Relaxed structures from a DFT study of hexafluoroacetylacetone (enol) adsorbed on bare β-Mo2N(001)

They can include metastable forms and reference structures, such as a clean host or a free molecule. Learned potentials proposed many of the starting structures, and made any amorphous part.

A slab (C5F6H2Mo64N32O2), relaxed in r2SCAN+rVV10 with the first 48 atoms held:
111
Lattice="12.0144 0 0 0 12.0144 0 0 0 27" pbc="T T F"
Mo 3.004 0 5
Mo 9.011 0 5
Mo 0 3.004 5
Mo 6.007 3.004 5
Mo 3.004 6.007 5
Mo 9.011 6.007 5
Mo 0 9.011 5
Mo 6.007 9.011 5
N 4.505 1.502 5.111
N 10.513 1.502 5.111
N 1.502 4.505 5.111
N 7.509 4.505 5.111
N 4.505 7.509 5.111
N 10.513 7.509 5.111
N 1.502 10.513 5.111
N 7.509 10.513 5.111
Mo 0 0 5.221
Mo 6.007 0 5.221
Mo 3.004 3.004 5.221
Mo 9.011 3.004 5.221
Mo 0 6.007 5.221
Mo 6.007 6.007 5.221
Mo 3.004 9.011 5.221
Mo 9.011 9.011 5.221
Mo 1.502 1.502 6.975
Mo 7.509 1.502 6.975
Mo 4.505 4.505 6.975
Mo 10.513 4.505 6.975
Mo 1.502 7.509 6.975
Mo 7.509 7.509 6.975
Mo 4.505 10.513 6.975
Mo 10.513 10.513 6.975
N 3.004 0 7.085
N 9.011 0 7.085
N 0 3.004 7.085
N 6.007 3.004 7.085
N 3.004 6.007 7.085
N 9.011 6.007 7.085
N 0 9.011 7.085
N 6.007 9.011 7.085
Mo 4.505 1.502 7.196
Mo 10.513 1.502 7.196
Mo 1.502 4.505 7.196
Mo 7.509 4.505 7.196
Mo 4.505 7.509 7.196
Mo 10.513 7.509 7.196
Mo 1.502 10.513 7.196
Mo 7.509 10.513 7.196
Mo 6.003 0.001 8.898
N 1.496 1.503 9.068
N 7.498 1.501 9.058
N 4.504 4.501 9.081
N 10.504 4.5 9.093
N 1.507 7.521 9.096
N 7.515 7.495 9.069
N 4.503 10.517 9.06
N 10.516 10.507 9.078
Mo 2.989 3.022 9.18
Mo 8.979 2.986 9.215
Mo 6.007 5.993 9.188
Mo 12.011 6.016 9.187
Mo 3.023 9.044 9.227
Mo 9.03 8.992 9.172
Mo 0.003 12.002 9.193
Mo 2.993 0.006 9.312
Mo 9.005 -0.001 9.305
Mo 0.001 3.011 9.305
Mo 6.008 2.989 9.323
Mo 3.008 6.014 9.317
Mo 9.012 6.002 9.314
Mo 0.002 9.021 9.327
Mo 5.989 8.966 9.276
N 6.006 0.036 10.889
Mo 4.483 1.419 10.989
Mo 10.527 1.513 10.961
Mo 1.489 4.524 10.98
Mo 7.506 4.504 10.98
Mo 4.511 7.479 10.976
Mo 10.518 7.514 10.981
Mo 1.512 10.548 11.003
Mo 7.453 10.547 10.974
Mo 1.486 1.546 11.052
Mo 7.602 1.505 11.099
Mo 4.499 4.49 11.067
Mo 10.53 4.514 11.079
Mo 1.497 7.499 11.083
Mo 7.517 7.514 11.051
Mo 4.495 10.425 11.112
Mo 10.481 10.52 11.072
N 9.013 9.004 11.344
N 12.004 0.013 11.358
N 2.972 3.031 11.357
N 9.051 3.04 11.41
N 6.011 6.001 11.373
N 12.01 6.017 11.393
N 2.978 8.964 11.4
O 4.622 0.922 13.007
C 7.115 11.282 13.065
C 4.541 11.555 13.103
O 7.205 0.731 13.155
C 5.739 10.751 13.208
H 6.264 1.029 13.331
F 2.141 11.343 13.391
H 5.659 9.823 13.759
F 9.375 11.057 13.786
C 3.39 11.131 13.984
C 8.079 10.745 14.09
F 8.01 9.402 14.176
F 3.411 9.828 14.297
F 3.334 11.827 15.122
F 7.874 11.229 15.328

A slab (C5F6H2Mo64N32O2), relaxed in r2SCAN+rVV10 with the first 48 atoms held:
111
Lattice="12.0144 0 0 0 12.0144 0 0 0 27" pbc="T T F"
Mo 3.004 0 5
Mo 9.011 0 5
Mo 0 3.004 5
Mo 6.007 3.004 5
Mo 3.004 6.007 5
Mo 9.011 6.007 5
Mo 0 9.011 5
Mo 6.007 9.011 5
N 4.505 1.502 5.111
N 10.513 1.502 5.111
N 1.502 4.505 5.111
N 7.509 4.505 5.111
N 4.505 7.509 5.111
N 10.513 7.509 5.111
N 1.502 10.513 5.111
N 7.509 10.513 5.111
Mo 0 0 5.221
Mo 6.007 0 5.221
Mo 3.004 3.004 5.221
Mo 9.011 3.004 5.221
Mo 0 6.007 5.221
Mo 6.007 6.007 5.221
Mo 3.004 9.011 5.221
Mo 9.011 9.011 5.221
Mo 1.502 1.502 6.975
Mo 7.509 1.502 6.975
Mo 4.505 4.505 6.975
Mo 10.513 4.505 6.975
Mo 1.502 7.509 6.975
Mo 7.509 7.509 6.975
Mo 4.505 10.513 6.975
Mo 10.513 10.513 6.975
N 3.004 0 7.085
N 9.011 0 7.085
N 0 3.004 7.085
N 6.007 3.004 7.085
N 3.004 6.007 7.085
N 9.011 6.007 7.085
N 0 9.011 7.085
N 6.007 9.011 7.085
Mo 4.505 1.502 7.196
Mo 10.513 1.502 7.196
Mo 1.502 4.505 7.196
Mo 7.509 4.505 7.196
Mo 4.505 7.509 7.196
Mo 10.513 7.509 7.196
Mo 1.502 10.513 7.196
Mo 7.509 10.513 7.196
Mo 9.012 3.007 8.891
N 1.505 1.502 9.072
N 7.522 1.504 9.071
N 4.498 4.508 9.072
N 10.513 4.506 9.06
N 1.496 7.497 9.094
N 7.505 7.522 9.068
N 4.507 10.514 9.086
N 10.516 10.519 9.084
Mo 6.029 0.013 9.205
Mo 3.003 3.014 9.197
Mo 5.992 6.015 9.172
Mo 12 5.973 9.229
Mo 3.002 9.002 9.181
Mo 9.014 9.025 9.187
Mo 0.019 11.995 9.187
Mo 8.999 0.019 9.321
Mo 0.018 3.011 9.311
Mo 6.011 2.993 9.305
Mo 3.007 5.991 9.331
Mo 9.049 6.064 9.265
Mo 6.011 9.019 9.309
Mo 12.009 9.005 9.317
Mo 3.002 12.01 9.305
Mo 10.529 1.559 10.938
N 9.026 2.963 10.877
Mo 4.478 1.484 10.958
Mo 1.512 4.486 11.002
Mo 7.575 4.487 10.968
Mo 4.507 7.509 10.977
Mo 7.514 7.515 11.048
Mo 10.516 7.536 10.98
Mo 1.512 10.498 10.979
Mo 7.511 10.52 10.974
Mo 1.497 1.47 11.056
Mo 7.392 1.513 11.14
Mo 4.569 4.484 11.086
Mo 10.502 4.598 11.115
Mo 1.51 7.516 11.081
Mo 4.495 10.501 11.072
Mo 10.507 10.535 11.069
N 6.014 6.027 11.327
N 3.012 2.996 11.36
N 0.03 6.044 11.402
N 3.006 9.005 11.383
N 9.012 9.019 11.375
N 0.023 11.99 11.368
N 5.963 11.98 11.405
C 7.687 3.603 13.04
O 7.656 2.199 13.058
O 10.259 2.154 13.093
C 10.276 3.6 13.123
C 8.986 4.271 13.192
H 9.31 1.915 13.297
F 5.318 3.922 13.422
H 8.982 5.219 13.716
F 0.556 3.684 13.757
C 6.604 4.138 13.943
C 11.302 4.028 14.136
F 6.687 5.459 14.151
F 11.3 5.361 14.313
F 6.569 3.541 15.137
F 11.123 3.463 15.342

A slab (C5F6H2Mo64N32O2), relaxed in rev-vdW-DF2 with the first 48 atoms held:
111
Lattice="12.0456 0 0 0 12.0456 0 0 0 27.0702" pbc="T T F"
Mo 3.012 0 5.013
Mo 9.034 0 5.013
Mo 0 3.012 5.013
Mo 6.023 3.012 5.013
Mo 3.012 6.023 5.013
Mo 9.034 6.023 5.013
Mo 0 9.034 5.013
Mo 6.023 9.034 5.013
N 4.517 1.506 5.124
N 10.54 1.506 5.124
N 1.506 4.517 5.124
N 7.529 4.517 5.124
N 4.517 7.529 5.124
N 10.54 7.529 5.124
N 1.506 10.54 5.124
N 7.529 10.54 5.124
Mo 0 0 5.235
Mo 6.023 0 5.235
Mo 3.012 3.012 5.235
Mo 9.034 3.012 5.235
Mo 0 6.023 5.235
Mo 6.023 6.023 5.235
Mo 3.012 9.034 5.235
Mo 9.034 9.034 5.235
Mo 1.506 1.506 6.993
Mo 7.529 1.506 6.993
Mo 4.517 4.517 6.993
Mo 10.54 4.517 6.993
Mo 1.506 7.529 6.993
Mo 7.529 7.529 6.993
Mo 4.517 10.54 6.993
Mo 10.54 10.54 6.993
N 3.012 0 7.103
N 9.034 0 7.103
N 0 3.012 7.103
N 6.023 3.012 7.103
N 3.012 6.023 7.103
N 9.034 6.023 7.103
N 0 9.034 7.103
N 6.023 9.034 7.103
Mo 4.517 1.506 7.215
Mo 10.54 1.506 7.215
Mo 1.506 4.517 7.215
Mo 7.529 4.517 7.215
Mo 4.517 7.529 7.215
Mo 10.54 7.529 7.215
Mo 1.506 10.54 7.215
Mo 7.529 10.54 7.215
Mo 6.019 0 8.933
N 1.501 1.507 9.096
N 7.521 1.506 9.082
N 4.516 4.512 9.107
N 10.534 4.513 9.118
N 1.51 7.539 9.121
N 7.533 7.515 9.097
N 4.514 10.541 9.083
N 10.54 10.535 9.105
Mo 2.999 3.029 9.203
Mo 9.01 2.997 9.235
Mo 6.021 6.011 9.21
Mo 12.044 6.03 9.208
Mo 9.048 9.019 9.198
Mo 3.029 9.064 9.25
Mo 0.002 12.035 9.215
Mo 3.002 0.005 9.327
Mo 9.028 0 9.323
Mo 0 3.017 9.325
Mo 6.026 2.998 9.34
Mo 3.015 6.028 9.337
Mo 9.034 6.017 9.333
Mo 0.002 9.043 9.343
Mo 6.002 8.991 9.295
N 6.022 0.034 10.928
Mo 4.495 1.429 11.025
Mo 10.555 1.516 10.999
Mo 1.494 4.532 11.02
Mo 7.526 4.517 11.017
Mo 4.519 7.5 11.016
Mo 10.544 7.533 11.019
Mo 1.507 10.564 11.034
Mo 7.475 10.572 11.017
Mo 1.492 1.543 11.085
Mo 7.615 1.505 11.133
Mo 4.513 4.506 11.1
Mo 10.553 4.524 11.111
Mo 1.501 7.519 11.114
Mo 7.536 7.533 11.085
Mo 4.509 10.467 11.144
Mo 10.516 10.544 11.103
N 12.038 0.011 11.38
N 2.982 3.036 11.377
N 9.068 3.041 11.425
N 6.027 6.018 11.391
N 12.041 6.031 11.406
N 2.989 8.996 11.419
N 9.037 9.028 11.368
O 4.657 0.939 13.052
C 7.142 11.329 13.112
C 4.563 11.594 13.15
O 7.219 0.754 13.188
C 5.766 10.787 13.242
H 6.253 1.049 13.352
F 2.162 11.444 13.51
H 5.688 9.85 13.794
F 9.405 11.135 13.879
C 3.424 11.182 14.062
F 8.045 9.449 14.249
C 8.099 10.804 14.16
F 3.423 9.861 14.352
F 3.431 11.859 15.228
F 7.857 11.292 15.403

A slab (C5F6H2Mo64N32O2), relaxed in vdW-DF2 with the first 48 atoms held:
111
Lattice="12.3616 0 0 0 12.3616 0 0 0 27.7803" pbc="T T F"
Mo 3.091 0 5.144
Mo 9.271 0 5.144
Mo 0 3.091 5.144
Mo 6.181 3.091 5.144
Mo 3.091 6.181 5.144
Mo 9.271 6.181 5.144
Mo 0 9.271 5.144
Mo 6.181 9.271 5.144
N 4.635 1.545 5.259
N 10.817 1.545 5.259
N 1.545 4.635 5.259
N 7.726 4.635 5.259
N 4.635 7.726 5.259
N 10.817 7.726 5.259
N 1.545 10.817 5.259
N 7.726 10.817 5.259
Mo 0 0 5.372
Mo 6.181 0 5.372
Mo 3.091 3.091 5.372
Mo 9.271 3.091 5.372
Mo 0 6.181 5.372
Mo 6.181 6.181 5.372
Mo 3.091 9.271 5.372
Mo 9.271 9.271 5.372
Mo 1.545 1.545 7.177
Mo 7.726 1.545 7.177
Mo 4.635 4.635 7.177
Mo 10.817 4.635 7.177
Mo 1.545 7.726 7.177
Mo 7.726 7.726 7.177
Mo 4.635 10.817 7.177
Mo 10.817 10.817 7.177
N 3.091 0 7.29
N 9.271 0 7.29
N 0 3.091 7.29
N 6.181 3.091 7.29
N 3.091 6.181 7.29
N 9.271 6.181 7.29
N 0 9.271 7.29
N 6.181 9.271 7.29
Mo 4.635 1.545 7.404
Mo 10.817 1.545 7.404
Mo 1.545 4.635 7.404
Mo 7.726 4.635 7.404
Mo 4.635 7.726 7.404
Mo 10.817 7.726 7.404
Mo 1.545 10.817 7.404
Mo 7.726 10.817 7.404
Mo 6.177 0.004 9.153
N 1.542 1.545 9.35
N 7.714 1.547 9.338
N 4.635 10.823 9.346
N 4.635 4.631 9.363
N 10.807 4.63 9.374
N 1.553 7.738 9.379
N 7.73 7.716 9.351
Mo 9.291 9.251 9.448
N 10.819 10.81 9.356
Mo 3.079 3.108 9.458
Mo 9.243 3.074 9.49
Mo 6.181 6.169 9.461
Mo 12.358 6.188 9.456
Mo 3.114 9.302 9.505
Mo 0 12.351 9.46
Mo 3.087 0.007 9.622
Mo 9.27 0.003 9.607
Mo 0.007 3.099 9.613
Mo 6.192 3.085 9.635
Mo 3.093 6.185 9.627
Mo 9.27 6.174 9.623
Mo 6.153 9.229 9.595
Mo 0.001 9.278 9.632
N 6.183 0.033 11.199
Mo 4.63 1.45 11.329
Mo 10.846 1.548 11.306
Mo 7.718 4.643 11.33
Mo 1.528 4.658 11.326
Mo 4.645 7.687 11.326
Mo 10.824 7.726 11.326
Mo 1.523 10.843 11.329
Mo 7.668 10.866 11.306
Mo 1.547 1.596 11.394
Mo 7.846 1.556 11.436
Mo 4.623 4.616 11.411
Mo 10.833 4.641 11.42
Mo 1.543 7.723 11.425
Mo 7.734 7.735 11.394
Mo 10.783 10.812 11.407
Mo 4.602 10.72 11.46
N 12.357 0.012 11.68
N 3.055 3.127 11.688
N 9.322 3.133 11.738
N 6.184 6.173 11.7
N 12.358 6.193 11.715
N 3.055 9.223 11.738
N 9.275 9.258 11.669
O 4.769 0.96 13.397
C 7.292 11.588 13.49
O 7.47 0.732 13.556
C 4.708 11.941 13.584
C 5.889 11.135 13.693
H 6.588 1.095 13.826
F 2.285 11.887 13.939
H 5.787 10.195 14.217
F 9.576 11.345 14.256
C 8.246 11.038 14.538
C 3.543 11.555 14.488
F 8.165 9.663 14.621
F 3.484 10.209 14.763
F 3.586 12.212 15.689
F 8.02 11.521 15.808
